Relaxed structures: P6/mmm ScB2(10-11) on F-43m AlAs(110)

6 cells of ScB2(10-11) on 4 of AlAs(110), with [1-210] along [1-1-1]; the film is strained by +4.1% and +3.8% in the plane and −0.9% along its normal. The learned potential PET-MAD placed the film on the substrate, for up to three pairs of terminations. DFT then relaxed up to 6 Å on each side of the interface, with the rest of the substrate held and the rest of the film rigid, and the same atoms of each slab alone.

The interface (36 Al, 36 As, 72 B and 36 Sc atoms), relaxed in r2SCAN+rVV10:
180
Lattice="8.0146 5.6672 0 -8.0146 5.6672 0 0 0 43.2" pbc="T T F"
As -2.008 4.08 6.989
As 2 4.08 6.989
As -2.008 9.747 6.989
As 2 9.747 6.989
Al -4.011 5.238 7.668
Al -0.003 5.238 7.668
Al 4.004 5.238 7.668
Al -0.003 10.905 7.668
Al -2.003 2.849 9.111
Al 2.004 2.849 9.111
Al -2.003 8.516 9.111
Al 2.004 8.516 9.111
As -0.001 1.425 9.224
As -4.008 7.093 9.224
As -0.001 7.093 9.224
As 4.007 7.093 9.224
As -2.003 4.222 11.187
As 2.005 4.222 11.187
Al -4.006 5.653 11.227
Al 0.002 5.652 11.227
Al 4.009 5.652 11.227
As -2.003 9.889 11.187
As 2.004 9.889 11.187
Al 0.001 11.32 11.227
As 0 1.417 13.21
Al -2.004 2.834 13.21
Al 2.004 2.834 13.21
As -4.007 7.084 13.21
As 0 7.084 13.21
As 4.007 7.084 13.21
Al -2.004 8.501 13.21
Al 2.004 8.501 13.21
Al 0 0 15.213
As -6.011 4.25 15.213
As -2.004 4.25 15.213
As 2.004 4.25 15.213
As 6.011 4.25 15.213
Al -4.007 5.667 15.213
Al 0 5.667 15.213
Al 4.007 5.667 15.213
As 0 1.417 17.217
Al -2.004 2.834 17.217
Al 2.004 2.834 17.217
As -4.007 7.084 17.217
As 0 7.084 17.217
As 4.007 7.084 17.217
Al -2.004 8.501 17.217
Al 2.004 8.501 17.217
As -2.032 4.318 19.129
As 5.99 4.301 19.153
Al 0.029 5.593 19.162
Al 3.971 5.685 19.219
As 2.001 9.914 19.231
As 2.028 4.194 19.281
Al -7.99 5.678 19.254
Al -4.055 5.72 19.28
Al -1.919 2.823 21.016
Al -2.007 8.409 21.006
As -0.006 7.037 21.105
As 4.043 7.179 21.161
Al 1.946 8.481 21.214
As 0.071 1.447 21.27
Al 2.053 2.948 21.438
As -4.05 7.022 21.419
As -1.883 4.053 23.046
As -1.941 9.732 22.977
Al 4.438 5.765 23.117
Al -4.094 5.186 23.238
Al -0.751 6.212 23.247
As 1.592 9.763 23.279
Al -0.303 0.292 23.424
As 2.198 4.662 23.369
B 0.27 1.926 25.235
B 2.858 3.869 25.204
B 5.392 5.913 25.215
B -1.08 6.75 25.244
B 1.665 8.683 25.167
Sc -2.329 2.756 25.378
Sc 0.325 4.573 25.406
B -3.772 4.974 25.356
Sc -3.572 7.487 25.366
Sc -0.945 9.339 25.394
Sc -6.232 5.631 25.487
Sc 3.003 6.555 25.47
B -0.805 0.609 25.748
B 1.868 2.482 25.811
B 4.476 4.458 25.849
B 0.571 7.288 25.8
B -4.757 3.515 25.873
B -2.141 5.414 25.934
B -1.463 4.409 27.228
B 1.222 6.31 27.186
B -5.449 7.242 27.229
B 3.899 8.208 27.235
B -2.805 9.142 27.18
B -0.143 11.002 27.207
Sc 0.022 2.28 27.559
Sc 2.673 4.173 27.572
Sc 5.381 6.083 27.574
Sc -1.284 7.045 27.576
Sc 1.381 8.934 27.571
Sc -3.968 5.147 27.65
B -2.461 3.005 27.947
B 0.209 4.887 27.923
B -6.474 5.831 27.942
B 2.881 6.791 27.944
B -3.8 7.732 27.925
B -1.133 9.615 27.917
B -1.798 2.069 29.348
B 0.869 3.958 29.346
B -0.47 8.687 29.35
B -5.824 4.898 29.351
B 3.531 5.854 29.353
B -3.135 6.814 29.355
Sc 2.368 1.846 29.689
Sc 5.042 3.732 29.684
Sc -1.633 4.671 29.694
Sc 7.696 5.623 29.684
Sc 1.028 6.564 29.687
Sc 3.707 8.446 29.698
B -0.133 2.546 30.064
B 2.538 4.435 30.064
B -4.141 5.38 30.064
B 5.21 6.324 30.064
B -1.469 7.269 30.064
B 1.202 9.158 30.064
B 0.528 1.611 31.478
B 3.199 3.5 31.478
B -3.48 4.445 31.478
B 5.871 5.389 31.478
B -0.808 6.334 31.478
B 1.863 8.223 31.478
Sc -1.986 2.33 31.839
Sc 0.686 4.219 31.839
Sc -5.993 5.163 31.839
Sc 3.357 6.108 31.839
Sc -3.321 7.052 31.839
Sc -0.65 8.941 31.839
B 2.197 2.086 32.19
B 4.869 3.975 32.19
B -1.81 4.919 32.19
B 7.54 5.864 32.19
B 0.861 6.808 32.19
B 3.533 8.697 32.19
B -1.164 4.001 33.626
B 1.508 5.89 33.626
B -5.171 6.835 33.626
B 4.179 7.779 33.626
B -2.499 8.724 33.626
B 0.172 10.613 33.626
Sc 0.335 1.882 33.913
Sc 3.006 3.771 33.913
Sc -3.672 4.715 33.913
Sc 5.678 5.66 33.913
Sc -1.001 6.604 33.913
Sc 1.671 8.493 33.913
B -2.181 2.61 34.34
B 0.49 4.499 34.34
B -6.188 5.444 34.34
B 3.162 6.388 34.34
B -3.517 7.333 34.34
B -0.845 9.222 34.34
B -1.482 1.622 35.793
B 1.189 3.511 35.793
B -5.489 4.455 35.793
B 3.861 5.4 35.793
B -2.818 6.344 35.793
B -0.146 8.233 35.793
Sc -1.34 4.25 36.116
Sc 1.332 6.139 36.116
Sc -5.347 7.084 36.116
Sc 4.003 8.028 36.116
Sc -2.675 8.973 36.116
Sc -0.004 10.862 36.116
B 0.178 2.109 36.233
B 2.85 3.999 36.233
B -3.829 4.943 36.233
B 5.521 5.888 36.233
B -1.158 6.832 36.233
B 1.514 8.721 36.233

The strained slab of P6/mmm ScB2(10-11) alone (72 B and 36 Sc atoms), relaxed in r2SCAN+rVV10:
108
Lattice="8.0146 5.6672 0 -8.0146 5.6672 0 0 0 24" pbc="T T F"
B 0.205 2.054 6.534
B 2.876 3.943 6.534
B -3.802 4.888 6.534
B 5.548 5.832 6.534
B -1.131 6.777 6.534
B 1.541 8.666 6.534
Sc -2.291 2.749 6.643
Sc 0.381 4.638 6.643
Sc -6.298 5.583 6.643
Sc 3.052 6.527 6.643
Sc -3.626 7.472 6.643
Sc -0.955 9.361 6.643
B -0.809 0.658 6.987
B 1.862 2.547 6.987
B -4.817 3.491 6.987
B 4.534 4.436 6.987
B -2.145 5.38 6.987
B 0.526 7.269 6.987
B -1.446 4.389 8.426
B 1.226 6.278 8.426
B -5.453 7.222 8.426
B 3.898 8.167 8.426
B -2.781 9.111 8.426
B -0.11 11 8.426
Sc 0.029 2.301 8.842
Sc 2.7 4.19 8.842
Sc -3.979 5.135 8.842
Sc 5.372 6.079 8.842
Sc -1.307 7.024 8.842
Sc 1.364 8.913 8.842
B -2.473 3.002 9.145
B 0.198 4.891 9.145
B -6.481 5.836 9.145
B 2.87 6.781 9.145
B -3.809 7.725 9.145
B -1.138 9.614 9.145
B -1.817 2.076 10.573
B 0.855 3.965 10.573
B -5.824 4.909 10.573
B 3.526 5.854 10.573
B -3.153 6.799 10.573
B -0.481 8.688 10.573
Sc 2.352 1.845 10.907
Sc 5.024 3.734 10.907
Sc -1.655 4.679 10.907
Sc 7.696 5.623 10.907
Sc 1.017 6.568 10.907
Sc 3.688 8.457 10.907
B -0.154 2.559 11.294
B 2.517 4.448 11.294
B -4.162 5.393 11.294
B 5.189 6.337 11.294
B -1.49 7.282 11.294
B 1.181 9.171 11.294
B 0.507 1.624 12.708
B 3.178 3.513 12.708
B -3.501 4.458 12.708
B 5.85 5.402 12.708
B -0.829 6.347 12.708
B 1.843 8.236 12.708
Sc -2.007 2.343 13.069
Sc 0.665 4.232 13.069
Sc -6.014 5.176 13.069
Sc 3.336 6.121 13.069
Sc -3.342 7.065 13.069
Sc -0.671 8.954 13.069
B 2.176 2.099 13.419
B 4.848 3.988 13.419
B -1.831 4.932 13.419
B 7.519 5.877 13.419
B 0.84 6.821 13.419
B 3.512 8.71 13.419
B -1.185 4.014 14.856
B 1.487 5.904 14.856
B -5.192 6.848 14.856
B 4.158 7.793 14.856
B -2.52 8.737 14.856
B 0.151 10.626 14.856
Sc 0.314 1.895 15.143
Sc 2.985 3.784 15.143
Sc -3.694 4.728 15.143
Sc 5.657 5.673 15.143
Sc -1.022 6.617 15.143
Sc 1.65 8.506 15.143
B -2.202 2.623 15.57
B 0.469 4.512 15.57
B -6.209 5.457 15.57
B 3.141 6.401 15.57
B -3.538 7.346 15.57
B -0.866 9.235 15.57
B -1.503 1.635 17.023
B 1.168 3.524 17.023
B -5.51 4.468 17.023
B 3.84 5.413 17.023
B -2.839 6.357 17.023
B -0.167 8.246 17.023
Sc -1.361 4.263 17.346
Sc 1.311 6.152 17.346
Sc -5.368 7.097 17.346
Sc 3.982 8.041 17.346
Sc -2.696 8.986 17.346
Sc -0.025 10.875 17.346
B 0.157 2.123 17.463
B 2.829 4.012 17.463
B -3.85 4.956 17.463
B 5.5 5.901 17.463
B -1.179 6.845 17.463
B 1.493 8.734 17.463
